Relaxed surfaces of TiV2O4 (Fd-3m)

Miller indices refer to the conventional cell with roughly a = 8.6 Å. A slab's termination, or an adsorbate's site, needn't be the most stable one. Unless it was free, the lattice is the bulk crystal's, which may come from another functional.

A (100) slab with CO added as an adsorbate (1 C, 17 O, 4 Ti and 8 V atoms), relaxed in r2SCAN+U with the first 10 atoms held:
30
Lattice="6.0128 0 0 0 6.0128 0 0 0 23.2772" pbc="T T F"
O 0.228 0.06 5.972
O 3.024 0.154 6.185
V 4.694 0.955 6.358
Ti 1.562 0.072 7.16
O 1.511 1.622 8.242
V 5.976 3.081 8.237
O 1.499 4.497 8.21
O 4.512 1.531 8.279
V 3.058 3.098 8.267
O 4.529 4.553 8.394
Ti 4.511 0.018 9.4
O 0.013 3.027 10.322
O 2.98 2.991 10.337
O 0.024 0 10.442
V 1.471 1.512 10.381
V 1.529 4.522 10.39
O 2.995 0.045 10.472
Ti 4.503 3.048 11.382
O 4.489 4.531 12.366
V 5.925 0.014 12.53
O 1.49 1.431 12.509
O 4.468 1.542 12.511
O 1.494 4.583 12.554
V 3.03 5.983 12.555
Ti 1.458 2.978 13.577
V 4.421 1.932 14.479
O 0.003 2.88 14.586
O 2.871 2.926 14.651
C 4.443 0.075 15.188
O 4.431 5.106 15.797

A (100) slab with CO added as an adsorbate (1 C, 17 O, 4 Ti and 8 V atoms, net moment 2 μB), relaxed in r2SCAN+U with the first 10 atoms held:
30
Lattice="6.0128 0 0 0 6.0128 0 0 0 23.2772" pbc="T T F"
O 0.228 0.06 5.972
O 3.024 0.154 6.185
V 4.694 0.955 6.358
Ti 1.562 0.072 7.16
O 1.511 1.622 8.242
V 5.976 3.081 8.237
O 1.499 4.497 8.21
O 4.512 1.531 8.279
V 3.058 3.098 8.267
O 4.529 4.553 8.394
Ti 4.511 0.018 9.402
O 0.016 3.026 10.31
O 2.968 2.995 10.332
V 1.467 1.507 10.381
V 1.514 4.523 10.403
O 0.009 0.005 10.475
O 2.982 0.025 10.45
Ti 4.505 3.042 11.352
O 4.484 1.5 12.429
O 4.512 4.494 12.392
O 1.5 1.41 12.518
V 3.043 5.944 12.528
O 1.49 4.541 12.586
V 5.941 5.982 12.578
Ti 1.551 2.929 13.611
V 4.623 1.943 14.342
O 3.014 2.778 14.603
O 0.15 2.833 14.702
C 4.726 0.228 15.157
O 4.768 5.255 15.774

A (100) slab with CO added as an adsorbate (1 C, 17 O, 4 Ti and 8 V atoms), relaxed in r2SCAN+U with the first 10 atoms held:
30
Lattice="6.0128 0 0 0 6.0128 0 0 0 23.2772" pbc="T T F"
O 0.228 0.06 5.972
O 3.024 0.154 6.185
V 4.694 0.955 6.358
Ti 1.562 0.072 7.16
O 1.511 1.622 8.242
V 5.976 3.081 8.237
O 1.499 4.497 8.21
O 4.512 1.531 8.279
V 3.058 3.098 8.267
O 4.529 4.553 8.394
Ti 4.497 0.02 9.404
O 0.047 3.025 10.304
O 2.972 2.985 10.32
V 1.485 1.5 10.414
V 1.542 4.54 10.392
O 0.001 0.007 10.461
O 3.022 0.03 10.525
Ti 4.517 3.024 11.313
V 5.987 0.029 12.534
O 4.519 1.596 12.524
O 4.537 4.501 12.454
O 1.531 4.621 12.516
O 1.499 1.441 12.557
V 3.072 0.012 12.699
Ti 1.472 3.04 13.636
V 4.359 3.094 13.969
O 0.08 3.28 14.677
O 2.75 2.829 14.846
C 3.195 5.96 14.769
O 3.306 5.9 15.899

A (100) slab with CO added as an adsorbate (1 C, 17 O, 4 Ti and 8 V atoms), relaxed in r2SCAN+U with the first 10 atoms held:
30
Lattice="6.0128 0 0 0 6.0128 0 0 0 23.2772" pbc="T T F"
O 0.228 0.06 5.972
O 3.024 0.154 6.185
V 4.694 0.955 6.358
Ti 1.562 0.072 7.16
O 1.511 1.622 8.242
V 5.976 3.081 8.237
O 1.499 4.497 8.21
O 4.512 1.531 8.279
V 3.058 3.098 8.267
O 4.529 4.553 8.394
Ti 4.517 0.019 9.404
O 0.023 3.02 10.309
O 2.949 2.983 10.319
V 1.456 1.493 10.386
V 1.512 4.533 10.415
O 3.004 0.017 10.472
O 5.994 6.008 10.514
Ti 4.491 3.028 11.319
O 1.462 1.429 12.513
O 4.487 1.573 12.501
O 4.506 4.489 12.494
V 3.026 0.017 12.552
O 1.494 4.609 12.556
V 5.947 0.019 12.671
Ti 1.445 2.993 13.631
V 4.326 3.035 13.958
O 0.053 3.118 14.684
C 5.835 0.043 14.753
O 2.728 2.719 14.829
O 5.744 0.049 15.884

A (100) slab with CO added as an adsorbate (1 C, 17 O, 4 Ti and 8 V atoms), relaxed in r2SCAN+U with the first 10 atoms held:
30
Lattice="6.0128 0 0 0 6.0128 0 0 0 23.2772" pbc="T T F"
O 0.228 0.06 5.972
O 3.024 0.154 6.185
V 4.694 0.955 6.358
Ti 1.562 0.072 7.16
O 1.511 1.622 8.242
V 5.976 3.081 8.237
O 1.499 4.497 8.21
O 4.512 1.531 8.279
V 3.058 3.098 8.267
O 4.529 4.553 8.394
Ti 4.512 0.019 9.4
O 0.021 3.005 10.322
O 2.984 2.977 10.332
V 1.489 1.499 10.398
V 1.527 4.512 10.374
O 0.028 6.008 10.436
O 2.998 6.008 10.478
Ti 4.507 3.008 11.378
O 4.48 1.527 12.365
V 5.939 0.055 12.521
O 4.485 4.525 12.491
O 1.494 4.627 12.489
V 3.038 0.056 12.565
O 1.51 1.467 12.577
Ti 1.456 3.09 13.582
V 4.382 4.14 14.46
O 6.007 3.219 14.558
O 2.857 3.135 14.681
C 4.437 5.99 15.168
O 4.405 0.951 15.786

A (100) slab with CO added as an adsorbate (1 C, 17 O, 4 Ti and 8 V atoms), relaxed in r2SCAN+U with the first 10 atoms held:
30
Lattice="6.0128 0 0 0 6.0128 0 0 0 23.2772" pbc="T T F"
O 0.228 0.06 5.972
O 3.024 0.154 6.185
V 4.694 0.955 6.358
Ti 1.562 0.072 7.16
O 1.511 1.622 8.242
V 5.976 3.081 8.237
O 1.499 4.497 8.21
O 4.512 1.531 8.279
V 3.058 3.098 8.267
O 4.529 4.553 8.394
Ti 4.497 0.019 9.405
O 0.03 3.012 10.314
O 2.992 2.984 10.33
V 1.489 1.503 10.393
V 1.546 4.523 10.375
O 0.023 5.989 10.438
O 2.998 0.02 10.491
Ti 4.521 3.01 11.361
O 4.521 1.527 12.36
V 6.008 0.089 12.492
O 1.521 1.489 12.539
O 4.531 4.541 12.454
O 1.538 4.629 12.51
V 3.103 0.052 12.687
Ti 1.447 3.077 13.587
V 4.301 4.032 14.371
O 5.982 3.238 14.538
C 3.197 0.131 14.719
O 2.794 3.092 14.763
O 3.129 0.306 15.864

A (100) slab with CO added as an adsorbate (1 C, 17 O, 4 Ti and 8 V atoms), relaxed in r2SCAN+U with the first 10 atoms held:
30
Lattice="6.0128 0 0 0 6.0128 0 0 0 23.2772" pbc="T T F"
O 0.228 0.06 5.972
O 3.024 0.154 6.185
V 4.694 0.955 6.358
Ti 1.562 0.072 7.16
O 1.511 1.622 8.242
V 5.976 3.081 8.237
O 1.499 4.497 8.21
O 4.512 1.531 8.279
V 3.058 3.098 8.267
O 4.529 4.553 8.394
Ti 4.522 0.019 9.403
O 0.016 3.004 10.31
O 2.964 2.98 10.324
O 2.987 0.002 10.449
V 1.469 1.497 10.391
V 1.51 4.523 10.392
O 0.011 6.007 10.48
Ti 4.498 2.997 11.346
O 4.483 1.524 12.344
O 4.459 4.52 12.448
V 3.014 0.065 12.518
O 1.474 4.616 12.52
V 5.914 0.039 12.635
O 1.495 1.47 12.575
Ti 1.531 3.073 13.611
V 4.535 4.081 14.373
O 2.982 3.147 14.659
O 0.123 3.166 14.652
C 5.184 0.039 14.808
O 5.1 0.768 15.708

A (100) slab with H2O added as an adsorbate (2 H, 17 O, 4 Ti and 8 V atoms), relaxed in r2SCAN+U with the first 10 atoms held:
31
Lattice="6.0128 0 0 0 6.0128 0 0 0 23.2772" pbc="T T F"
O 0.228 0.06 5.972
O 3.024 0.154 6.185
V 4.694 0.955 6.358
Ti 1.562 0.072 7.16
O 1.511 1.622 8.242
V 5.976 3.081 8.237
O 1.499 4.497 8.21
O 4.512 1.531 8.279
V 3.058 3.098 8.267
O 4.529 4.553 8.394
Ti 4.513 0.018 9.4
O 0.021 3.03 10.313
O 2.968 2.988 10.328
V 1.459 1.504 10.392
V 1.525 4.527 10.409
O 3.001 0.019 10.475
O 6.008 6.004 10.475
Ti 4.503 3.042 11.341
O 1.462 1.461 12.533
O 4.492 1.59 12.527
O 4.507 4.479 12.544
V 3.038 0.024 12.558
V 5.958 0.02 12.612
O 1.542 4.575 12.563
Ti 1.477 2.996 13.646
V 4.416 3.019 14.012
O 2.768 2.612 14.804
O 0.126 3.329 14.796
O 5.882 5.935 14.776
H 0.07 4.986 15.027
H 0.299 0.525 15.392

A (100) slab with H2O added as an adsorbate (2 H, 17 O, 4 Ti and 8 V atoms), relaxed in r2SCAN+U with the first 10 atoms held:
31
Lattice="6.0128 0 0 0 6.0128 0 0 0 23.2772" pbc="T T F"
O 0.228 0.06 5.972
O 3.024 0.154 6.185
V 4.694 0.955 6.358
Ti 1.562 0.072 7.16
O 1.511 1.622 8.242
V 5.976 3.081 8.237
O 1.499 4.497 8.21
O 4.512 1.531 8.279
V 3.058 3.098 8.267
O 4.529 4.553 8.394
Ti 4.507 0.019 9.394
O 0.008 3.02 10.328
O 2.993 2.984 10.343
O 2.978 0.005 10.431
V 1.473 1.514 10.379
V 1.532 4.506 10.384
O 0.026 5.99 10.436
Ti 4.511 3.019 11.401
O 4.508 1.517 12.368
V 3.051 0.031 12.538
V 5.976 0.074 12.493
O 1.496 1.492 12.54
O 4.532 4.52 12.551
O 1.502 4.586 12.556
Ti 1.51 3.032 13.61
V 4.557 4.04 14.516
O 3.146 0.192 14.746
O 2.958 2.945 14.677
O 0.102 3.054 14.726
H 3.252 1.188 14.841
H 2.33 6.002 15.225

A (100) slab with H2O added as an adsorbate (2 H, 17 O, 4 Ti and 8 V atoms), relaxed in r2SCAN+U with the first 10 atoms held:
31
Lattice="6.0128 0 0 0 6.0128 0 0 0 23.2772" pbc="T T F"
O 0.228 0.06 5.972
O 3.024 0.154 6.185
V 4.694 0.955 6.358
Ti 1.562 0.072 7.16
O 1.511 1.622 8.242
V 5.976 3.081 8.237
O 1.499 4.497 8.21
O 4.512 1.531 8.279
V 3.058 3.098 8.267
O 4.529 4.553 8.394
Ti 4.501 0.019 9.4
O 0.025 3.022 10.312
O 2.978 2.986 10.33
V 1.481 1.5 10.397
V 1.525 4.522 10.41
O 3.004 0.007 10.475
O 6.012 6.004 10.471
Ti 4.511 3.045 11.344
V 5.973 0.051 12.544
O 1.551 1.465 12.525
O 4.508 1.582 12.508
O 4.509 4.462 12.567
O 1.44 4.57 12.569
V 3.043 6.005 12.622
Ti 1.495 2.992 13.652
V 4.535 2.97 14.031
O 0.19 2.556 14.786
O 2.825 3.354 14.819
O 3.115 5.925 14.776
H 2.916 4.965 15.012
H 2.638 0.492 15.381

A (100) slab with H2O added as an adsorbate (2 H, 17 O, 4 Ti and 8 V atoms), relaxed in r2SCAN+U with the first 10 atoms held:
31
Lattice="6.0128 0 0 0 6.0128 0 0 0 23.2772" pbc="T T F"
O 0.228 0.06 5.972
O 3.024 0.154 6.185
V 4.694 0.955 6.358
Ti 1.562 0.072 7.16
O 1.511 1.622 8.242
V 5.976 3.081 8.237
O 1.499 4.497 8.21
O 4.512 1.531 8.279
V 3.058 3.098 8.267
O 4.529 4.553 8.394
Ti 4.521 0.02 9.395
O 0.003 3.011 10.331
O 2.98 2.986 10.338
V 1.474 1.508 10.378
V 1.514 4.508 10.388
O 0.026 6.003 10.436
O 2.98 6.002 10.436
Ti 4.496 3.03 11.401
O 4.494 1.535 12.379
V 3.042 0.068 12.488
O 4.501 4.528 12.534
O 1.503 4.582 12.548
V 5.971 0.065 12.569
O 1.559 1.514 12.557
Ti 1.467 3.046 13.603
V 4.419 4.195 14.558
O 5.93 2.839 14.726
O 2.801 3.131 14.718
O 5.677 5.909 14.656
H 5.604 1.915 14.758
H 0.421 5.837 15.245

A (100) slab (16 O, 4 Ti and 8 V atoms), relaxed in r2SCAN+U with the first 10 atoms held:
28
Lattice="6.0128 0 0 0 6.0128 0 0 0 23.2772" pbc="T T F"
O 0.228 0.06 5.972
O 3.024 0.154 6.185
V 4.694 0.955 6.358
Ti 1.562 0.072 7.16
O 1.511 1.622 8.242
V 5.976 3.081 8.237
O 1.499 4.497 8.21
O 4.512 1.531 8.279
V 3.058 3.098 8.267
O 4.529 4.553 8.394
Ti 4.511 0.019 9.396
O 0.016 3.007 10.32
O 2.985 2.984 10.334
V 1.48 1.505 10.388
V 1.527 4.511 10.39
O 0.022 5.991 10.444
O 2.991 0 10.458
Ti 4.509 3.024 11.382
O 4.492 1.546 12.383
V 3.044 0.073 12.542
V 5.962 0.09 12.51
O 4.508 4.534 12.502
O 1.496 4.627 12.538
O 1.509 1.489 12.567
Ti 1.449 3.075 13.619
V 4.338 3.953 14.421
O 6.005 3.148 14.602
O 2.787 3.06 14.8
